Relaxed structures from a DFT study of Ga on Zn's site at the coherent twin boundary on (111) in ZnTe (F-43m)

They can include metastable forms and reference structures, such as a clean host or a free molecule. Learned potentials proposed many of the starting structures, and made any amorphous part.

A guest at one site (GaTe120Zn119, charge +1), relaxed in r2SCAN:
240
Lattice="12.9704 -7.4884 0 0 14.9769 0 0 0 35.3345" pbc="T T T"
Te 6.491 -3.748 2.625
Te 10.814 -3.747 2.637
Te 4.333 -0.006 2.619
Te 8.653 -0.003 2.625
Te 6.48 3.741 2.637
Te 10.803 3.74 2.625
Te 2.161 3.756 2.619
Te -0.001 7.495 2.625
Te 4.324 7.495 2.625
Te 8.641 7.485 2.625
Te 12.96 7.483 2.619
Te 2.161 11.238 2.637
Zn 6.499 -1.256 3.497
Zn 2.161 -1.232 3.46
Zn 10.815 -1.246 3.506
Zn 0.014 2.488 3.462
Zn 4.309 2.488 3.461
Zn 8.645 2.489 3.506
Zn 12.965 2.501 3.505
Zn 6.478 6.243 3.506
Zn 10.795 6.232 3.497
Zn 2.162 6.256 3.497
Zn 4.329 9.989 3.506
Zn 8.648 9.978 3.506
Te 8.655 -4.996 6.159
Te 12.967 -4.991 6.159
Te 6.498 -1.256 6.152
Te 10.815 -1.254 6.159
Te 4.326 2.498 6.159
Te 8.638 2.493 6.159
Te 6.477 6.235 6.159
Te 10.795 6.233 6.152
Te 2.161 6.256 6.152
Te 0.001 9.993 6.158
Te 4.322 9.994 6.159
Te 2.161 13.725 6.158
Zn 4.366 -2.503 7.076
Zn 8.659 -2.503 7.062
Ga 2.162 1.248 7.051
Zn 6.513 1.214 7.076
Zn 10.808 1.248 7.057
Zn 0.015 5.034 7.076
Zn 4.308 5.034 7.076
Zn 8.634 4.985 7.062
Zn 12.926 4.984 7.076
Zn 6.485 8.737 7.057
Zn 10.779 8.702 7.076
Zn 2.161 8.75 7.062
Te 4.334 -2.501 9.715
Te 8.648 -2.497 9.711
Te 2.161 1.248 9.709
Te 6.495 1.241 9.715
Te 10.808 1.248 9.707
Te 0.001 5.005 9.716
Te 4.322 5.005 9.715
Te 8.645 4.991 9.711
Te 12.959 4.988 9.716
Te 2.161 8.739 9.71
Te 6.485 8.737 9.707
Te 10.799 8.73 9.715
Zn 12.928 -4.968 10.601
Zn 6.494 -1.253 10.619
Zn 10.799 -1.241 10.611
Zn 4.365 2.521 10.601
Zn 8.657 2.501 10.611
Zn 12.968 2.485 10.611
Zn 6.494 6.248 10.611
Zn 10.799 6.236 10.619
Zn 2.161 6.251 10.619
Zn 4.325 9.974 10.611
Zn 8.636 9.989 10.611
Zn 2.162 13.681 10.601
Te 8.647 -4.994 13.245
Te 2.162 -1.241 13.232
Te 6.489 -1.25 13.249
Te 10.811 -1.247 13.245
Te 0.006 2.493 13.232
Te 4.317 2.493 13.232
Te 8.646 2.494 13.244
Te 12.969 2.498 13.244
Te 2.162 6.245 13.249
Te 6.483 6.241 13.244
Te 10.805 6.238 13.249
Te 4.325 9.986 13.244
Zn 6.487 -3.747 14.137
Zn 10.809 -3.744 14.128
Zn 4.328 -0.002 14.131
Zn 8.65 0 14.137
Zn 12.969 0.003 14.137
Zn 2.162 3.75 14.131
Zn 6.485 3.744 14.128
Zn 10.807 3.742 14.137
Zn 4.325 7.492 14.137
Zn 8.644 7.489 14.137
Zn 12.966 7.486 14.131
Zn 2.162 11.233 14.127
Te 6.487 -3.745 16.774
Te 10.812 -3.746 16.766
Te 0.001 0.001 16.768
Te 4.323 0.001 16.768
Te 8.648 0 16.774
Te 2.162 3.744 16.768
Te 6.482 3.743 16.766
Te 10.808 3.744 16.774
Te 0 7.49 16.774
Te 4.324 7.49 16.774
Te 8.646 7.488 16.774
Te 2.162 11.237 16.766
Zn 10.809 -6.241 17.657
Zn 4.324 -2.496 17.657
Zn 8.65 -2.498 17.657
Zn 2.162 1.248 17.657
Zn 6.485 1.248 17.657
Zn 10.809 1.248 17.661
Zn 0.001 4.993 17.657
Zn 4.323 4.993 17.657
Zn 8.644 4.991 17.657
Zn 2.162 8.74 17.657
Zn 6.486 8.737 17.661
Zn 0 12.481 17.657
Te 10.81 -6.241 20.298
Te 4.324 -2.495 20.298
Te 8.649 -2.497 20.298
Te 2.162 1.248 20.298
Te 6.485 1.248 20.298
Te 10.809 1.248 20.302
Te 0.001 4.992 20.298
Te 4.324 4.992 20.298
Te 8.646 4.991 20.298
Te 2.162 8.738 20.298
Te 6.486 8.737 20.302
Te 0.001 12.481 20.298
Zn 8.648 -4.993 21.183
Zn 2.162 -1.248 21.182
Zn 6.487 -1.249 21.181
Zn 10.81 -1.249 21.183
Zn 0.001 2.496 21.182
Zn 4.324 2.496 21.182
Zn 8.647 2.496 21.183
Zn 2.162 6.241 21.181
Zn 6.485 6.24 21.183
Zn 10.808 6.24 21.181
Zn 0.001 9.985 21.183
Zn 4.324 9.985 21.183
Te 8.648 -4.993 23.827
Te 2.162 -1.248 23.827
Te 6.486 -1.248 23.826
Te 10.81 -1.248 23.827
Te 0.001 2.496 23.827
Te 4.324 2.496 23.827
Te 8.647 2.496 23.827
Te 2.162 6.24 23.826
Te 6.486 6.24 23.827
Te 10.809 6.24 23.826
Te 0.001 9.985 23.827
Te 4.324 9.985 23.827
Zn 6.486 -3.744 24.712
Zn 10.81 -3.745 24.712
Zn 0 0 24.712
Zn 4.325 0 24.712
Zn 8.648 -0.001 24.712
Zn 2.162 3.745 24.712
Zn 6.485 3.744 24.712
Zn 10.809 3.744 24.712
Zn 0.001 7.488 24.712
Zn 4.324 7.488 24.712
Zn 8.648 7.488 24.712
Zn 2.162 11.233 24.712
Te 6.486 -3.744 27.37
Te 10.81 -3.745 27.37
Te 0 0 27.371
Te 4.325 0 27.371
Te 8.648 0 27.37
Te 2.162 3.745 27.371
Te 6.486 3.744 27.37
Te 10.809 3.744 27.37
Te 0.001 7.488 27.37
Te 4.324 7.488 27.37
Te 8.648 7.488 27.37
Te 2.162 11.233 27.37
Zn 8.648 -4.992 28.251
Zn 2.163 -1.248 28.251
Zn 6.487 -1.249 28.253
Zn 10.81 -1.248 28.251
Zn 0.001 2.496 28.251
Zn 4.324 2.496 28.251
Zn 8.648 2.496 28.251
Zn 2.163 6.241 28.253
Zn 6.486 6.24 28.251
Zn 10.809 6.24 28.253
Zn 0.001 9.985 28.251
Zn 4.324 9.985 28.251
Te 8.647 -4.993 30.901
Te 2.162 -1.249 30.901
Te 6.487 -1.249 30.904
Te 10.809 -1.248 30.901
Te 0 2.496 30.902
Te 4.324 2.496 30.901
Te 8.647 2.496 30.901
Te 2.162 6.241 30.904
Te 6.486 6.24 30.901
Te 10.808 6.239 30.904
Te 0.001 9.984 30.901
Te 4.324 9.984 30.901
Zn 10.809 -6.241 31.774
Zn 4.324 -2.497 31.774
Zn 8.65 -2.498 31.777
Zn 2.162 1.248 31.772
Zn 6.486 1.248 31.774
Zn 10.809 1.248 31.773
Zn 0 4.993 31.774
Zn 4.324 4.992 31.774
Zn 8.645 4.991 31.777
Zn 2.162 8.739 31.777
Zn 6.486 8.736 31.773
Zn 0 12.48 31.774
Te 8.651 -2.499 34.434
Te 2.162 1.248 34.428
Te 6.488 1.247 34.431
Te 10.809 1.248 34.428
Te -0.001 4.994 34.431
Te 4.325 4.994 34.431
Te 8.643 4.99 34.434
Te 12.969 4.99 34.431
Te 2.162 8.741 34.434
Te 6.485 8.736 34.428
Te 10.806 8.736 34.431
Te 4.325 12.478 34.431
Zn 6.489 -3.746 35.303
Zn 10.813 -3.747 35.308
Zn 4.326 -0.001 35.29
Zn 8.65 -0.002 35.303
Zn 2.162 3.746 35.29
Zn 6.481 3.741 35.308
Zn 10.806 3.742 35.302
Zn 0 7.492 35.303
Zn 4.323 7.492 35.302
Zn 8.644 7.486 35.303
Zn 12.969 7.487 35.29
Zn 2.162 11.237 35.308

A guest at one site (GaTe120Zn119, charge +1), relaxed in r2SCAN:
240
Lattice="12.9704 -7.4884 0 0 14.9769 0 0 0 35.3345" pbc="T T T"
Te 12.969 -7.488 2.626
Te 6.486 -3.742 2.628
Te 10.809 -3.744 2.628
Te 4.323 -0.003 2.623
Te 8.648 0 2.626
Te 2.158 3.747 2.623
Te 6.488 3.747 2.623
Te 10.808 3.744 2.628
Te 0.001 7.49 2.628
Te 4.323 7.491 2.626
Te 8.646 7.49 2.628
Te 2.161 11.234 2.628
Zn 8.647 -4.991 3.501
Zn 2.159 -1.246 3.498
Zn 6.487 -1.246 3.498
Zn 10.81 -1.248 3.498
Zn -0.001 2.495 3.497
Zn 4.323 2.497 3.469
Zn 8.647 2.495 3.498
Zn 2.163 6.243 3.497
Zn 6.483 6.243 3.497
Zn 10.807 6.241 3.498
Zn 0 9.986 3.501
Zn 4.323 9.987 3.498
Te 4.323 2.497 6.138
Te 8.646 -4.991 6.158
Te 12.968 -4.991 6.159
Te 6.485 -1.249 6.159
Te 10.808 -1.247 6.155
Te 8.648 2.497 6.159
Te 2.16 6.242 6.159
Te 6.486 6.242 6.159
Te 10.808 6.241 6.155
Te -0.001 9.985 6.158
Te 4.323 9.985 6.155
Te 2.16 13.728 6.159
Zn 8.65 -2.496 7.039
Zn 12.967 -2.494 7.033
Zn 10.811 1.246 7.039
Zn 2.167 1.252 6.997
Zn 6.478 1.252 6.997
Zn 4.323 4.986 6.996
Zn 8.649 4.994 7.033
Zn 12.966 4.992 7.039
Zn 2.162 8.741 7.039
Zn 6.484 8.741 7.039
Zn 10.805 8.734 7.039
Zn 4.323 12.479 7.033
Te 10.817 -6.238 9.703
Te 8.639 -2.49 9.703
Te 12.957 -2.489 9.699
Te 2.16 1.247 9.706
Te 6.486 1.247 9.706
Te 10.799 1.251 9.703
Te 4.323 4.993 9.706
Te 8.659 5 9.699
Te 2.163 8.727 9.703
Te 6.482 8.727 9.703
Te 0.006 12.487 9.703
Te 4.323 12.466 9.699
Zn 8.646 -4.993 10.599
Zn 12.941 -4.959 10.619
Zn 6.469 -1.29 10.62
Zn 10.795 -1.241 10.606
Ga 4.323 2.496 10.598
Zn 8.675 2.53 10.62
Zn 2.118 6.248 10.62
Zn 6.528 6.248 10.619
Zn 10.82 6.247 10.606
Zn -0.001 9.984 10.599
Zn 4.322 9.97 10.606
Zn 2.176 13.686 10.62
Te 8.647 -4.993 13.239
Te 12.96 -4.998 13.248
Te 6.494 -1.255 13.248
Te 10.81 -1.25 13.243
Te 4.324 2.495 13.245
Te 8.657 2.491 13.248
Te 10.807 6.239 13.243
Te 2.161 6.25 13.248
Te 6.486 6.25 13.248
Te 0 9.984 13.239
Te 4.323 9.985 13.243
Te 2.153 13.722 13.248
Zn 10.798 -3.741 14.14
Zn 4.323 -0.05 14.132
Zn 8.656 -0.006 14.144
Zn 12.961 0.006 14.14
Zn 10.82 3.748 14.14
Zn 2.119 3.768 14.132
Zn 6.529 3.768 14.133
Zn 4.323 7.498 14.144
Zn 8.656 7.495 14.14
Zn 12.961 7.482 14.144
Zn 2.16 11.22 14.14
Zn 6.487 11.22 14.14
Te 6.487 -3.745 16.775
Te 10.809 -3.747 16.775
Te 4.324 0.006 16.765
Te 8.65 -0.003 16.777
Te 2.168 3.739 16.764
Te 6.479 3.739 16.765
Te 10.809 3.742 16.775
Te 0.001 7.488 16.775
Te 4.324 7.49 16.777
Te 8.646 7.488 16.775
Te 12.968 7.486 16.777
Te 2.161 11.232 16.775
Zn 4.323 -2.497 17.658
Zn 8.648 -2.499 17.667
Zn 2.157 1.244 17.662
Zn 6.49 1.244 17.662
Zn 10.811 1.247 17.667
Zn 0 4.991 17.658
Zn 4.323 4.996 17.662
Zn 8.647 4.991 17.658
Zn 12.969 4.989 17.667
Zn 2.161 8.737 17.667
Zn 6.486 8.737 17.667
Zn 10.806 8.735 17.667
Te 4.324 -2.494 20.297
Te 8.648 -2.498 20.304
Te 2.163 1.247 20.299
Te 6.485 1.247 20.299
Te 10.81 1.246 20.304
Te 0.003 4.99 20.297
Te 4.324 4.99 20.299
Te 8.644 4.99 20.297
Te 2.162 8.736 20.304
Te 6.485 8.736 20.304
Te 10.808 8.735 20.304
Te -0.001 12.479 20.304
Zn 8.647 -4.993 21.191
Zn 10.812 -1.251 21.187
Zn 2.162 -1.249 21.187
Zn 6.486 -1.249 21.187
Zn 0 2.495 21.187
Zn 4.324 2.495 21.188
Zn 8.647 2.495 21.188
Zn 2.162 6.24 21.187
Zn 6.485 6.24 21.187
Zn 10.806 6.238 21.187
Zn 0 9.984 21.191
Zn 4.324 9.986 21.187
Te 8.647 -4.993 23.831
Te 2.162 -1.248 23.828
Te 6.485 -1.248 23.828
Te 10.81 -1.25 23.828
Te 0.001 2.495 23.828
Te 4.324 2.495 23.828
Te 8.647 2.495 23.828
Te 2.162 6.239 23.828
Te 6.485 6.239 23.828
Te 10.808 6.239 23.828
Te 0 9.984 23.83
Te 4.324 9.985 23.828
Zn 6.485 -3.744 24.718
Zn 10.809 -3.745 24.718
Zn 0 -0.001 24.716
Zn 4.324 -0.001 24.718
Zn 8.648 -0.001 24.716
Zn 2.162 3.743 24.718
Zn 6.485 3.743 24.718
Zn 10.808 3.743 24.718
Zn 0.001 7.487 24.718
Zn 4.324 7.489 24.716
Zn 8.647 7.487 24.718
Zn 2.162 11.233 24.718
Te 6.486 -3.744 27.372
Te 10.809 -3.744 27.372
Te 0 0 27.371
Te 4.324 0 27.372
Te 8.648 0 27.371
Te 2.162 3.744 27.372
Te 6.486 3.744 27.372
Te 10.809 3.744 27.372
Te 0.001 7.488 27.372
Te 4.324 7.489 27.371
Te 8.647 7.488 27.372
Te 2.162 11.233 27.372
Zn 8.648 -4.992 28.256
Zn 2.162 -1.248 28.256
Zn 6.486 -1.248 28.256
Zn 10.809 -1.248 28.256
Zn 0.001 2.496 28.256
Zn 4.324 2.496 28.256
Zn 8.648 2.496 28.256
Zn 2.163 6.241 28.256
Zn 6.486 6.241 28.256
Zn 10.809 6.241 28.256
Zn 0.001 9.985 28.256
Zn 4.324 9.985 28.256
Te 8.647 -4.992 30.903
Te 2.162 -1.248 30.903
Te 6.486 -1.248 30.903
Te 10.809 -1.247 30.903
Te 0 2.497 30.903
Te 4.324 2.497 30.902
Te 8.648 2.497 30.903
Te 2.162 6.241 30.903
Te 6.486 6.241 30.903
Te 10.809 6.241 30.903
Te 0 9.985 30.903
Te 4.324 9.985 30.903
Zn 10.809 -6.24 31.78
Zn 4.324 -2.496 31.778
Zn 8.648 -2.496 31.78
Zn 2.162 1.249 31.778
Zn 6.486 1.249 31.778
Zn 10.809 1.249 31.78
Zn 0 4.993 31.778
Zn 4.324 4.993 31.778
Zn 8.648 4.993 31.778
Zn 2.162 8.737 31.78
Zn 6.486 8.737 31.78
Zn 0 12.481 31.78
Te 10.808 -6.24 34.432
Te 4.324 -2.496 34.431
Te 8.648 -2.495 34.432
Te 2.162 1.249 34.431
Te 6.486 1.249 34.431
Te 10.809 1.249 34.432
Te -0.001 4.994 34.431
Te 4.324 4.994 34.431
Te 8.648 4.994 34.431
Te 2.162 8.738 34.432
Te 6.485 8.738 34.432
Te 0 12.481 34.432
Zn 6.486 -3.742 35.307
Zn 10.809 -3.744 35.306
Zn 0 0.001 35.305
Zn 4.324 0 35.301
Zn 8.647 0.001 35.305
Zn 2.161 3.746 35.301
Zn 6.486 3.746 35.301
Zn 10.808 3.745 35.307
Zn 0.001 7.489 35.306
Zn 4.324 7.49 35.305
Zn 8.646 7.49 35.307
Zn 2.161 11.234 35.307

A guest at one site (GaTe120Zn119, charge +1), relaxed in r2SCAN:
240
Lattice="12.9704 -7.4884 0 0 14.9769 0 0 0 35.3345" pbc="T T T"
Te 6.484 -3.735 2.628
Te 10.816 -3.748 2.628
Te 4.323 -0.003 2.631
Te 8.66 -0.007 2.622
Te 2.159 3.746 2.63
Te 6.488 3.746 2.63
Te 10.801 3.741 2.628
Te 0.007 7.484 2.628
Te 4.323 7.504 2.622
Te 8.639 7.484 2.628
Te 12.957 7.481 2.622
Te 2.162 11.241 2.628
Zn 8.647 -4.992 3.522
Zn 12.941 -5.026 3.54
Zn 6.529 -1.256 3.54
Zn 10.821 -1.255 3.525
Ga 4.323 2.497 3.52
Zn 8.676 2.462 3.54
Zn 10.796 6.233 3.525
Zn 2.176 6.282 3.54
Zn 6.47 6.283 3.54
Zn 0 9.985 3.522
Zn 4.323 10 3.526
Zn 2.117 13.721 3.54
Te 8.647 -4.992 6.163
Te 12.96 -4.988 6.17
Te 6.486 -1.259 6.17
Te 10.808 -1.248 6.164
Te 4.324 2.496 6.169
Te 8.657 2.5 6.17
Te 2.153 6.247 6.17
Te 6.494 6.247 6.17
Te 10.809 6.241 6.164
Te 0 9.984 6.163
Te 4.323 9.983 6.164
Te 2.16 13.718 6.17
Zn 8.657 -2.503 7.068
Zn 12.961 -2.491 7.07
Zn 2.118 1.223 7.06
Zn 6.529 1.222 7.06
Zn 10.819 1.243 7.068
Zn 4.323 5.042 7.06
Zn 8.656 4.997 7.07
Zn 12.96 4.985 7.068
Zn 2.161 8.748 7.068
Zn 6.486 8.748 7.068
Zn 10.798 8.731 7.068
Zn 4.323 12.47 7.07
Te 10.808 -6.241 9.712
Te 8.648 -2.497 9.712
Te 2.165 1.25 9.701
Te 6.482 1.25 9.701
Te 10.809 1.247 9.712
Te -0.001 4.992 9.712
Te 4.323 4.988 9.701
Te 8.648 4.992 9.712
Te 2.162 8.737 9.712
Te 6.485 8.737 9.712
Te -0.001 12.48 9.712
Te 4.323 12.479 9.713
Zn 8.647 -4.993 10.607
Zn 12.969 -4.992 10.602
Zn 6.485 -1.25 10.602
Zn 10.807 -1.248 10.608
Zn 4.323 2.496 10.606
Zn 8.648 2.496 10.602
Zn 2.161 6.241 10.602
Zn 6.486 6.241 10.602
Zn 10.81 6.241 10.608
Zn 0 9.984 10.607
Zn 4.323 9.983 10.608
Zn 2.161 13.727 10.602
Te 8.647 -4.993 13.243
Te 2.162 -1.247 13.238
Te 6.486 -1.247 13.238
Te 10.81 -1.249 13.243
Te 0.002 2.494 13.238
Te 4.324 2.496 13.239
Te 8.646 2.494 13.238
Te 2.164 6.239 13.238
Te 6.484 6.239 13.238
Te 10.808 6.239 13.243
Te 0 9.984 13.243
Te 4.324 9.985 13.243
Zn 6.486 -3.743 14.127
Zn 10.81 -3.746 14.127
Zn 0 -0.001 14.128
Zn 4.324 -0.002 14.126
Zn 8.648 -0.001 14.128
Zn 2.161 3.744 14.126
Zn 6.486 3.744 14.126
Zn 10.808 3.743 14.127
Zn 0.002 7.487 14.127
Zn 4.324 7.489 14.128
Zn 8.646 7.487 14.127
Zn 2.162 11.234 14.127
Te 6.486 -3.744 16.768
Te 10.81 -3.745 16.768
Te 0 0 16.769
Te 4.324 0 16.767
Te 8.648 0 16.769
Te 2.163 3.744 16.767
Te 6.485 3.744 16.767
Te 10.808 3.743 16.768
Te 0.001 7.488 16.768
Te 4.324 7.488 16.769
Te 8.647 7.488 16.768
Te 2.162 11.233 16.768
Zn 10.809 -6.241 17.652
Zn 4.324 -2.496 17.652
Zn 8.648 -2.497 17.652
Zn 2.162 1.248 17.652
Zn 6.486 1.248 17.652
Zn 10.81 1.247 17.652
Zn 0.001 4.992 17.652
Zn 4.324 4.992 17.652
Zn 8.647 4.992 17.652
Zn 2.162 8.737 17.652
Zn 6.486 8.737 17.652
Zn 0 12.48 17.652
Te 10.809 -6.241 20.296
Te 4.324 -2.496 20.297
Te 8.648 -2.496 20.296
Te 2.162 1.248 20.297
Te 6.486 1.248 20.297
Te 10.809 1.248 20.296
Te 0.001 4.992 20.297
Te 4.324 4.992 20.296
Te 8.647 4.992 20.297
Te 2.162 8.737 20.296
Te 6.486 8.737 20.297
Te 0 12.481 20.296
Zn 8.647 -4.992 21.177
Zn 2.162 -1.248 21.177
Zn 6.486 -1.248 21.177
Zn 10.809 -1.248 21.176
Zn 0 2.496 21.177
Zn 4.324 2.496 21.177
Zn 8.647 2.496 21.177
Zn 2.163 6.24 21.177
Zn 6.485 6.24 21.177
Zn 10.809 6.24 21.177
Zn 0 9.984 21.177
Zn 4.324 9.985 21.177
Te 8.647 -4.992 23.825
Te 2.162 -1.248 23.825
Te 6.486 -1.248 23.825
Te 10.809 -1.248 23.825
Te 0.001 2.496 23.825
Te 4.324 2.496 23.825
Te 8.647 2.496 23.825
Te 2.163 6.241 23.825
Te 6.485 6.241 23.825
Te 10.809 6.24 23.825
Te 0.001 9.985 23.825
Te 4.324 9.985 23.825
Zn 6.485 -3.744 24.706
Zn 10.809 -3.744 24.706
Zn 0 0 24.708
Zn 4.324 0 24.707
Zn 8.648 0 24.708
Zn 2.162 3.744 24.706
Zn 6.486 3.744 24.707
Zn 10.809 3.744 24.706
Zn 0 7.488 24.706
Zn 4.324 7.489 24.708
Zn 8.647 7.488 24.706
Zn 2.162 11.233 24.706
Te 6.486 -3.744 27.368
Te 10.809 -3.744 27.368
Te -0.001 0 27.371
Te 4.324 0 27.369
Te 8.649 0 27.371
Te 2.162 3.745 27.369
Te 6.486 3.745 27.369
Te 10.809 3.745 27.368
Te 0 7.489 27.368
Te 4.324 7.49 27.371
Te 8.647 7.489 27.368
Te 2.162 11.233 27.368
Zn 8.647 -4.992 28.246
Zn 2.162 -1.248 28.246
Zn 6.486 -1.248 28.246
Zn 10.811 -1.249 28.249
Zn 0 2.497 28.246
Zn 4.324 2.497 28.244
Zn 8.648 2.497 28.246
Zn 2.162 6.241 28.246
Zn 6.486 6.241 28.246
Zn 10.807 6.24 28.249
Zn 0.001 9.985 28.246
Zn 4.324 9.988 28.249
Te 8.647 -4.992 30.898
Te 12.968 -4.992 30.901
Te 10.813 -1.25 30.904
Te 6.487 -1.25 30.901
Te 4.324 2.497 30.898
Te 8.65 2.496 30.901
Te 2.161 6.243 30.901
Te 6.486 6.243 30.901
Te 10.804 6.238 30.904
Te 0 9.985 30.898
Te 4.324 9.99 30.904
Te 2.16 13.727 30.901
Zn 4.324 -2.49 31.778
Zn 8.65 -2.497 31.772
Zn 2.16 1.248 31.76
Zn 6.487 1.248 31.76
Zn 10.812 1.247 31.772
Zn 0.005 4.99 31.777
Zn 4.324 4.995 31.76
Zn 8.643 4.99 31.778
Zn 12.967 4.991 31.772
Zn 2.162 8.741 31.772
Zn 6.485 8.741 31.772
Zn 10.806 8.735 31.772
Te 4.323 -2.49 34.442
Te 8.652 -2.499 34.429
Te 2.152 1.243 34.423
Te 6.495 1.243 34.423
Te 10.814 1.245 34.429
Te 0.005 4.99 34.441
Te 4.323 5.004 34.423
Te 8.642 4.99 34.442
Te 12.965 4.989 34.429
Te 2.161 8.743 34.429
Te 6.485 8.743 34.429
Te 10.803 8.734 34.429
Zn 10.81 -3.751 35.309
Zn 6.49 -3.739 35.309
Zn 4.324 0.017 35.268
Zn 8.66 -0.007 35.302
Zn 2.176 3.736 35.267
Zn 6.471 3.737 35.267
Zn 10.807 3.738 35.309
Zn 0.007 7.491 35.309
Zn 4.323 7.504 35.302
Zn 8.64 7.491 35.309
Zn 12.957 7.481 35.302
Zn 2.156 11.238 35.309
